Relaxed point defects in Sc2ZnN (Cmcm)

Each is one defect in a periodic cell, named by the atoms that it adds and removes. Nearby atoms may have rearranged, and its site needn't be the most stable one. Unless it was free, the lattice is the bulk crystal's, which may come from another functional.

One N vacancy (N11Sc24Zn12), relaxed in r2SCAN:
47
Lattice="3.1809 0 -8.8987 9.5428 0 0 -1.5905 -8.5085 4.4494" pbc="T T T"
Zn 7.952 -0.678 -7.786
Zn 4.823 -0.639 -7.798
Zn 11.081 -0.639 -7.775
Sc 6.352 -4.947 -5.572
Sc 9.552 -4.94 -5.564
N 4.77 -3.411 -5.574
N 7.953 -3.423 -5.565
N 11.133 -3.4 -5.569
Sc 3.181 -1.809 -5.601
Sc 6.372 -1.847 -5.573
Sc 9.532 -1.826 -5.555
Sc 3.181 -4.89 -5.52
Sc 1.59 -6.682 -3.337
Sc 4.779 -6.664 -3.339
Sc 7.944 -6.664 -3.335
N 3.179 -5.077 -3.346
N 6.362 -5.087 -3.337
N 9.544 -5.077 -3.328
Sc 4.779 -3.563 -3.329
Sc 7.945 -3.563 -3.345
Sc 1.59 -3.549 -3.337
Zn 1.59 -0.672 -3.337
Zn 4.828 -0.691 -3.34
Zn 7.896 -0.691 -3.334
Sc 9.543 -4.89 -1.154
Zn 3.254 -7.838 -1.12
Zn 6.316 -7.844 -1.121
Zn 9.516 -7.782 -1.088
Sc 3.172 -4.94 -1.11
Sc 6.372 -4.947 -1.102
N 1.591 -3.4 -1.106
N 4.77 -3.423 -1.109
N 7.954 -3.411 -1.1
Sc 3.192 -1.826 -1.119
Sc 6.352 -1.847 -1.101
Sc 9.543 -1.809 -1.073
Sc 1.67 -6.769 1.1
Sc 7.873 -6.769 1.125
Sc 4.771 -6.674 1.112
N 3.169 -5.115 1.108
N 6.374 -5.115 1.116
Sc 4.771 -3.581 1.112
Sc 1.644 -3.502 1.108
Sc 7.899 -3.502 1.117
Zn 0.026 -7.782 3.313
Zn 3.227 -7.844 3.346
Zn 6.289 -7.838 3.345

One Zn vacancy (N12Sc24Zn11, net moment 0.9 μB), relaxed in r2SCAN:
47
Lattice="3.1809 0 -8.8987 9.5428 0 0 -1.5905 -8.5085 4.4494" pbc="T T T"
Zn 4.786 -0.677 -7.788
Zn 7.952 -0.673 -7.786
Zn 11.119 -0.677 -7.785
Sc 3.178 -4.937 -5.571
Sc 6.357 -4.94 -5.566
Sc 9.549 -4.927 -5.561
N 4.769 -3.415 -5.57
N 7.95 -3.413 -5.567
Sc 3.21 -1.81 -5.555
Sc 6.362 -1.845 -5.581
Sc 9.514 -1.815 -5.55
N 11.137 -3.352 -5.539
Sc 1.59 -6.667 -3.337
Sc 4.778 -6.666 -3.329
Sc 7.945 -6.666 -3.345
N 3.169 -5.097 -3.337
N 6.362 -5.086 -3.337
N 9.555 -5.097 -3.337
Sc 1.59 -3.561 -3.337
Sc 4.761 -3.569 -3.34
Sc 7.962 -3.569 -3.334
Zn 4.883 -0.687 -3.337
Zn 7.841 -0.687 -3.337
Zn 3.217 -7.83 -1.116
Zn 6.346 -7.837 -1.111
Zn 9.521 -7.836 -1.14
Sc 3.174 -4.927 -1.113
Sc 6.366 -4.94 -1.108
Sc 9.546 -4.937 -1.103
N 1.587 -3.352 -1.135
N 4.774 -3.413 -1.108
N 7.954 -3.415 -1.104
Sc 3.21 -1.815 -1.124
Sc 6.362 -1.845 -1.093
Sc 9.514 -1.81 -1.12
Sc 1.578 -6.733 1.097
Sc 4.771 -6.664 1.112
Sc 7.965 -6.733 1.128
N 0 -5.111 1.112
N 3.171 -5.101 1.106
N 6.372 -5.101 1.118
Sc 1.588 -3.579 1.105
Sc 4.771 -3.58 1.112
Sc 7.955 -3.579 1.12
Zn 3.197 -7.837 3.336
Zn 6.326 -7.83 3.341
Zn 0.022 -7.836 3.364
